Relaxed crystal structures

CaHgO2 (R-3m), relaxed in r2SCAN+rVV10:
{"group": "R-3m", "cell": {"a": 3.546, "c": 18.689}, "sites": [["Hg", "3a", 0, 0, 0], ["Ca", "3b", 0, 0, 0.5], ["O", "6c", 0, 0, 0.105]]}

HgWO4 (C2/c), relaxed in r2SCAN+rVV10:
{"group": "C2/c", "cell": {"a": 11.415, "b": 5.964, "c": 5.113, "beta": 113.19}, "sites": [["Hg", "4c", 0.25, 0.25, 0], ["W", "4e", 0, 0.1906, 0.25], ["O", "8f", 0.0959, 0.0923, 0.0315], ["O", "8f", 0.1162, 0.3707, 0.4771]]}

MgHgO2 (R-3m), relaxed in r2SCAN+rVV10:
{"group": "R-3m", "cell": {"a": 3.178, "c": 18.024}, "sites": [["Hg", "3a", 0, 0, 0], ["Mg", "3b", 0, 0, 0.5], ["O", "6c", 0, 0, 0.1095]]}

BaHgO2 (P6322), relaxed in r2SCAN+rVV10:
{"group": "P6_322", "cell": {"a": 6.782, "c": 12.506}, "sites": [["Ba", "2a", 0, 0, 0], ["Ba", "4f", "1/3", "2/3", -0.0341], ["Hg", "6h", 0.1744, 0.3488, 0.25], ["O", "12i", 1.0369, 0.3515, 0.1109]]}

HgTiO3 (R3c), relaxed in r2SCAN+rVV10:
{"group": "R3c", "cell": {"a": 5.382, "c": 13.623}, "sites": [["Hg", "6a", 0, 0, 0.26], ["Ti", "6a", 0, 0, 0.013], ["O", "18b", 0.4155, -0.0005, 0.2526]]}

HgWO4 (Pbcn), relaxed in r2SCAN+rVV10:
{"group": "Pbcn", "cell": {"a": 5.349, "b": 5.586, "c": 11.111}, "sites": [["Hg", "4a", 0, 0, 0], ["W", "4c", 0, 0.3735, 0.25], ["O", "8d", 0.0791, 0.3045, 0.0893], ["O", "8d", 0.2483, 0.5795, 0.2784]]}

HgWO4 (Pca21), relaxed in r2SCAN+rVV10:
{"group": "Pca2_1", "cell": {"a": 5.496, "b": 5.292, "c": 11.246}, "sites": [["Hg", "4a", 0.7375, 0.7438, 0], ["W", "4a", 0.1267, 0.757, 0.2481], ["O", "4a", 0.0474, 0.8144, 0.0881], ["O", "4a", 0.0709, 0.6782, 0.4085], ["O", "4a", 0.29, 0.0458, 0.2724], ["O", "4a", 0.3777, 0.5501, 0.2239]]}

HgWO4 (P21/c), relaxed in r2SCAN+rVV10:
{"group": "P2_1/c", "cell": {"a": 11.255, "b": 5.294, "c": 5.499, "beta": 88.58}, "sites": [["Hg", "2a", 0, 0, 0], ["Hg", "2b", 0.5, 0, 0], ["W", "4e", 0.248, 0.0065, 0.3762], ["O", "4e", 0.0879, 0.0647, 0.3057], ["O", "4e", 0.4082, 0.9287, 0.3122], ["O", "4e", 0.2719, 0.2947, 0.5393], ["O", "4e", 0.2236, 0.7988, 0.6276]]}

Hg2Nb2O7 (C2/c), relaxed in r2SCAN:
{"group": "C2/c", "cell": {"a": 19.815, "b": 5.438, "c": 5.601, "beta": 95.41}, "sites": [["Hg", "4c", 0.25, 0.25, 0], ["Hg", "4e", 0, 0.7426, 0.25], ["Nb", "8f", 0.1041, 0.2491, 0.3071], ["O", "4e", 0, 0.3364, 0.25], ["O", "8f", 0.0798, 0.0435, 0.9728], ["O", "8f", 0.1133, 0.4557, 0.5724], ["O", "8f", 0.1958, 0.1758, 0.2743]]}

Mg2Hg2OF6 (Fd-3m), relaxed in r2SCAN:
{"group": "Fd-3m", "origin": 2, "cell": {"a": 10.309}, "sites": [["Hg", "16d", 0.5, 0.5, 0.5], ["Mg", "16c", 0, 0, 0], ["F", "48f", 0.3206, 0.125, 0.125], ["O", "8b", 0.375, 0.375, 0.375]]}

Hg2WMoO8 (Pc), relaxed in r2SCAN:
{"group": "Pc", "cell": {"a": 5.362, "b": 5.607, "c": 11.246, "beta": 89.94}, "sites": [["Hg", "2a", 0.7438, 0.4902, 0], ["Hg", "2a", 0.2551, 0.9907, -0.0003], ["W", "2a", 0.7564, 0.8716, 0.2487], ["Mo", "2a", 0.2433, 0.3739, 0.2487], ["O", "2a", 0.8187, 0.7902, 0.0893], ["O", "2a", 0.6731, 0.8086, 0.408], ["O", "2a", 0.0336, 0.0372, 0.2749], ["O", "2a", 0.5415, 0.1049, 0.2229], ["O", "2a", 0.1824, 0.2908, 0.0907], ["O", "2a", 0.3234, 0.3093, 0.4069], ["O", "2a", 0.9671, 0.539, 0.274], ["O", "2a", 0.4597, 0.6045, 0.2235]]}

Ca2YAgHg2O6 (P21/m), relaxed in r2SCAN+rVV10:
{"group": "P2_1/m", "cell": {"a": 6.067, "b": 3.533, "c": 18.419, "beta": 99.38}, "sites": [["Ag", "2e", 0.7384, 0.25, 0.0011], ["O", "2e", 0.7955, 0.25, 0.1135], ["O", "2e", 0.314, 0.75, 0.1121], ["Y", "2e", 0.4964, 0.25, 0.1627], ["Ca", "2e", 0.9979, 0.75, 0.1646], ["O", "2e", 0.2147, 0.25, 0.2355], ["O", "2e", 0.6908, 0.75, 0.2339], ["Hg", "2e", 0.1276, 0.25, 0.3342], ["Hg", "2e", 0.6207, 0.75, 0.3352], ["O", "2e", 0.0456, 0.25, 0.434], ["O", "2e", 0.5489, 0.75, 0.436], ["Ca", "2e", 0.7513, 0.25, 0.5005]]}

Ca2YAgHg2O6 (P21/m), relaxed in r2SCAN:
{"group": "P2_1/m", "cell": {"a": 6.162, "b": 3.552, "c": 18.659, "beta": 90.66}, "sites": [["Ag", "2e", 0.734, 0.25, 0.001], ["O", "2e", 0.74, 0.25, 0.1106], ["O", "2e", 0.2623, 0.75, 0.1097], ["Y", "2e", 0.4201, 0.25, 0.1584], ["Ca", "2e", 0.9198, 0.75, 0.1601], ["O", "2e", 0.1012, 0.25, 0.2272], ["O", "2e", 0.5779, 0.75, 0.2273], ["Hg", "2e", 0.0891, 0.25, 0.3323], ["Hg", "2e", 0.5804, 0.75, 0.3329], ["O", "2e", 0.0803, 0.25, 0.4377], ["O", "2e", 0.5809, 0.75, 0.4381], ["Ca", "2e", 0.751, 0.25, 0.5]]}

SrCaYAgHg2O6 (P21/m), relaxed in r2SCAN+rVV10:
{"group": "P2_1/m", "cell": {"a": 6.166, "b": 3.601, "c": 18.526, "beta": 100.65}, "sites": [["Ag", "2e", 0.7334, 0.25, 0.0011], ["O", "2e", 0.7985, 0.25, 0.1131], ["O", "2e", 0.3209, 0.75, 0.1117], ["Y", "2e", 0.5033, 0.25, 0.1611], ["Ca", "2e", 1.0042, 0.75, 0.1614], ["O", "2e", 0.2246, 0.25, 0.2317], ["O", "2e", 0.7008, 0.75, 0.2309], ["Hg", "2e", 0.1301, 0.25, 0.328], ["Hg", "2e", 0.6251, 0.75, 0.3305], ["O", "2e", 0.0334, 0.25, 0.4243], ["O", "2e", 0.5404, 0.75, 0.4283], ["Sr", "2e", 0.7526, 0.25, 0.5013]]}
